Relaxed structures: P-4m2 Ga2AsP(001) [zincblende (100)] on I41/a SrZnF4(001)

2 cells of Ga2AsP(001) on 1 of SrZnF4(001), with [110] along [100]; the film is strained by −1.9% and −1.9% in the plane and +1.9% along its normal. The learned potential PET-MAD placed the film on the substrate, for up to three pairs of terminations. DFT then relaxed up to 6 Å on each side of the interface, with the rest of the substrate held and the rest of the film rigid, and the same atoms of each slab alone.

The interface (8 As, 28 F, 16 Ga, 8 P, 7 Sr and 7 Zn atoms), relaxed in r2SCAN+rVV10:
74
Lattice="5.4266 0 0 0 5.4266 0 0 0 56" pbc="T T F"
F 4.369 1.279 7.297
F 1.059 4.148 7.298
Zn 5.425 0 8.196
Sr 2.713 2.712 8.251
F 1.378 0.928 9.195
F 4.059 4.487 9.203
F 4.037 1.826 10.164
F 1.401 3.589 10.169
Zn 0 2.714 11.14
Sr 2.713 5.425 11.125
F 0.899 1.335 12.126
F 4.529 4.092 12.127
F 3.623 1.348 13.027
F 1.803 4.079 13.027
Sr 0 0 14.03
Zn 2.713 2.713 14.03
F 1.348 1.803 15.032
F 4.079 3.623 15.032
F 4.079 0.91 15.915
F 1.348 4.517 15.915
Zn 2.713 0 16.917
Sr 0 2.713 16.917
F 1.803 1.366 17.92
F 3.623 4.061 17.92
F 4.517 1.366 18.802
F 0.91 4.061 18.802
Zn 0 0 19.805
Sr 2.713 2.713 19.805
F 1.366 0.91 20.807
F 4.061 4.517 20.807
F 4.119 1.778 21.661
F 1.313 3.647 21.665
Zn 0.004 2.706 22.724
Sr 2.718 5.426 22.67
F 1.251 1.631 23.724
F 4.195 3.799 23.719
F 3.92 1.211 24.473
F 1.536 4.218 24.484
Zn 2.728 2.714 24.906
Sr 0.014 0.003 26.037
F 1.752 1.783 26.378
F 3.716 3.637 26.377
Ga 2.733 2.713 27.955
P 4.236 1.205 28.624
P 1.231 4.222 28.622
Ga 0.021 2.713 30.016
Ga 2.734 5.426 30.024
As 1.386 1.368 31.483
As 4.082 4.058 31.483
Ga 0.021 -0.001 32.931
Ga 2.735 2.712 32.95
P 4.091 1.356 34.3
P 1.378 4.069 34.3
Ga 0.021 2.713 35.667
Ga 2.735 5.426 35.667
As 1.378 1.356 37.133
As 4.091 4.069 37.133
Ga 2.735 2.713 38.598
Ga 0.021 5.426 38.598
P 4.091 1.356 39.965
P 1.378 4.069 39.965
Ga 0.021 2.713 41.331
Ga 2.735 5.426 41.331
As 1.378 1.356 42.797
As 4.091 4.069 42.797
Ga 2.735 2.713 44.263
Ga 0.021 5.426 44.263
P 4.099 1.351 45.618
P 1.373 4.079 45.618
Ga 2.738 0 47.013
Ga 0.024 2.714 47.012
As 1.631 1.606 48.562
As 3.851 3.825 48.561
Ga 0.029 0.002 48.692

The strained slab of P-4m2 Ga2AsP(001) [zincblende (100)] alone (8 As, 16 Ga and 8 P atoms), relaxed in r2SCAN+rVV10:
32
Lattice="5.4266 0 0 0 5.4266 0 0 0 33.6" pbc="T T F"
Ga 2.739 2.708 6.606
P 4.278 1.171 6.792
P 1.203 4.247 6.792
Ga 0.027 2.709 8.243
Ga 2.741 5.422 8.243
As 1.384 1.352 9.721
As 4.097 4.065 9.721
Ga 2.741 2.709 11.18
Ga 0.028 5.422 11.179
P 4.097 1.351 12.541
P 1.384 4.065 12.541
Ga 0.027 2.708 13.908
Ga 2.74 5.421 13.908
As 1.384 1.351 15.373
As 4.097 4.065 15.373
Ga 2.74 2.708 16.839
Ga 0.027 5.421 16.839
P 4.097 1.351 18.205
P 1.384 4.065 18.205
Ga 0.027 2.708 19.572
Ga 2.74 5.421 19.572
As 1.384 1.351 21.038
As 4.097 4.065 21.038
Ga 2.74 2.708 22.503
Ga 0.027 5.421 22.503
P 4.104 1.346 23.858
P 1.379 4.074 23.858
Ga 0.03 2.709 25.252
Ga 2.744 5.422 25.254
As 1.637 1.601 26.803
As 3.857 3.82 26.802
Ga 0.035 5.425 26.932

The interface (8 As, 28 F, 16 Ga, 8 P, 7 Sr and 7 Zn atoms), relaxed in r2SCAN+rVV10:
74
Lattice="5.4266 0 0 0 5.4266 0 0 0 56" pbc="T T F"
F 4.369 1.279 7.274
F 1.059 4.148 7.275
Zn 5.425 0 8.172
Sr 2.713 2.712 8.228
F 1.378 0.928 9.171
F 4.059 4.487 9.18
F 4.037 1.826 10.14
F 1.401 3.589 10.146
Zn 0 2.714 11.116
Sr 2.713 5.425 11.102
F 0.899 1.335 12.103
F 4.529 4.092 12.104
F 3.623 1.348 13.003
F 1.803 4.079 13.003
Sr 0 0 14.006
Zn 2.713 2.713 14.006
F 1.348 1.803 15.008
F 4.079 3.623 15.008
F 4.079 0.91 15.891
F 1.348 4.517 15.891
Zn 2.713 0 16.893
Sr 0 2.713 16.893
F 1.803 1.366 17.896
F 3.623 4.061 17.896
F 4.517 1.366 18.779
F 0.91 4.061 18.779
Zn 0 0 19.781
Sr 2.713 2.713 19.781
F 1.366 0.91 20.784
F 4.061 4.517 20.784
F 4.112 1.785 21.645
F 1.308 3.643 21.64
Sr 2.711 5.425 22.644
Zn 5.423 2.717 22.71
F 1.219 1.609 23.705
F 4.198 3.816 23.712
F 3.89 1.217 24.449
F 1.519 4.204 24.443
Zn 2.701 2.708 24.908
Sr 5.412 5.415 25.966
F 1.709 1.775 26.358
F 3.682 3.636 26.365
Ga 2.693 2.703 27.977
As 4.251 1.137 28.662
As 1.135 4.266 28.665
Ga 5.406 2.701 30.157
Ga 2.693 5.415 30.164
P 1.35 1.361 31.526
P 4.037 4.042 31.526
Ga 2.693 2.701 32.899
Ga 5.407 5.414 32.873
As 4.05 1.345 34.343
As 1.337 4.058 34.343
Ga 5.407 2.701 35.808
Ga 2.693 5.414 35.808
P 1.337 1.345 37.175
P 4.05 4.058 37.175
Ga 2.693 2.701 38.541
Ga 5.407 5.414 38.541
As 4.05 1.345 40.007
As 1.337 4.058 40.007
Ga 5.407 2.701 41.473
Ga 2.693 5.414 41.473
P 1.337 1.345 42.839
P 4.05 4.058 42.839
Ga 2.693 2.701 44.206
Ga 5.407 5.414 44.206
As 4.054 1.345 45.657
As 1.339 4.062 45.657
Ga 5.408 2.705 47.143
Ga 2.697 5.418 47.145
P 1.522 1.532 48.591
P 3.872 3.881 48.594
Ga 5.413 5.419 48.718

The strained slab of P-4m2 Ga2AsP(001) [zincblende (100)] alone (8 As, 16 Ga and 8 P atoms), relaxed in r2SCAN+rVV10:
32
Lattice="5.4266 0 0 0 5.4266 0 0 0 33.6" pbc="T T F"
Ga 2.688 2.698 6.623
As 4.291 1.097 6.799
As 1.088 4.301 6.8
Ga 5.404 2.698 8.358
Ga 2.692 5.411 8.358
P 1.342 1.349 9.737
P 4.041 4.047 9.737
Ga 2.693 2.697 11.103
Ga 5.406 5.41 11.09
As 4.049 1.34 12.554
As 1.336 4.053 12.554
Ga 5.406 2.696 14.02
Ga 2.693 5.41 14.02
P 1.336 1.34 15.386
P 4.049 4.053 15.386
Ga 2.693 2.696 16.753
Ga 5.406 5.41 16.753
As 4.049 1.34 18.218
As 1.336 4.053 18.218
Ga 5.406 2.696 19.684
Ga 2.693 5.41 19.684
P 1.336 1.34 21.05
P 4.049 4.053 21.05
Ga 2.693 2.696 22.417
Ga 5.406 5.41 22.417
As 4.053 1.34 23.869
As 1.338 4.057 23.869
Ga 5.407 2.701 25.355
Ga 2.697 5.413 25.357
P 1.522 1.527 26.803
P 3.872 3.877 26.805
Ga 5.412 5.414 26.929
